Relaxed surfaces of Fe2CoP4As2 (Pbca)

Miller indices refer to the conventional cell with roughly a = 29.4 Å, b = 5.7 Å, c = 5.7 Å. A slab's termination, or an adsorbate's site, needn't be the most stable one. Unless it was free, the lattice is the bulk crystal's, which may come from another functional.

A (100) slab (16 As, 8 Co, 16 Fe and 32 P atoms), relaxed in r2SCAN:
72
Lattice="5.7058 0 0 0 5.7023 0 0 0 42.3846" pbc="T T F"
As 3.641 2.531 7.259
As 4.918 5.382 7.259
Co 2.932 0.546 7.91
Co 5.626 3.398 7.91
As 0.801 1.327 8.035
As 2.052 4.179 8.035
P 3.621 1.255 9.816
P 4.938 4.106 9.816
Fe 5.704 1.994 10.203
Fe 2.855 4.845 10.203
P 2.112 2.748 10.596
P 0.74 5.599 10.596
P 4.969 2.762 12.165
P 3.59 5.614 12.165
Fe 0.001 0.66 12.57
Fe 2.852 3.511 12.57
P 2.108 1.413 12.973
P 0.745 4.264 12.973
P 4.963 1.436 14.536
P 3.596 4.287 14.536
Fe 2.853 2.186 14.942
Fe 0 5.038 14.942
P 2.105 0.08 15.345
P 0.748 2.931 15.345
P 4.968 0.103 16.913
P 3.59 2.954 16.913
Fe 2.835 0.836 17.299
Fe 0.018 3.687 17.299
P 0.753 1.606 17.737
P 2.1 4.457 17.737
As 3.651 1.585 19.325
As 4.908 4.436 19.325
Co 0.043 2.361 19.695
Co 2.81 5.212 19.695
As 0.714 0.231 20.443
As 2.139 3.082 20.443
As 3.566 0.231 21.941
As 4.992 3.082 21.941
Co 2.896 2.361 22.689
Co 5.663 5.212 22.689
As 0.798 1.585 23.059
As 2.055 4.436 23.059
P 3.606 1.606 24.648
P 4.953 4.457 24.648
Fe 5.688 0.836 25.085
Fe 2.871 3.687 25.085
P 2.115 0.103 25.471
P 0.738 2.954 25.471
P 4.958 0.08 27.04
P 3.601 2.931 27.04
Fe 0 2.186 27.442
Fe 2.853 5.038 27.442
P 2.11 1.436 27.849
P 0.743 4.287 27.849
P 4.96 1.413 29.412
P 3.598 4.264 29.412
Fe 2.854 0.66 29.815
Fe 5.705 3.511 29.815
P 2.116 2.762 30.219
P 0.737 5.614 30.219
P 4.965 2.748 31.789
P 3.593 5.599 31.789
Fe 2.851 1.994 32.182
Fe 0.002 4.845 32.182
P 0.768 1.255 32.569
P 2.085 4.106 32.569
As 3.654 1.327 34.35
As 4.905 4.179 34.35
Co 0.079 0.546 34.475
Co 2.774 3.398 34.475
As 0.788 2.531 35.125
As 2.065 5.382 35.125
